Relaxed crystal structures

PrNiSi2 (Cmcm), relaxed in PBEsol:
{"group": "Cmcm", "cell": {"a": 4.132, "b": 16.282, "c": 4.053}, "sites": [["Pr", "4c", 0, 0.1065, 0.25], ["Ni", "4c", 0, 0.3179, 0.25], ["Si", "4c", 0, 0.4587, 0.25], ["Si", "4c", 0, 0.7502, 0.25]]}
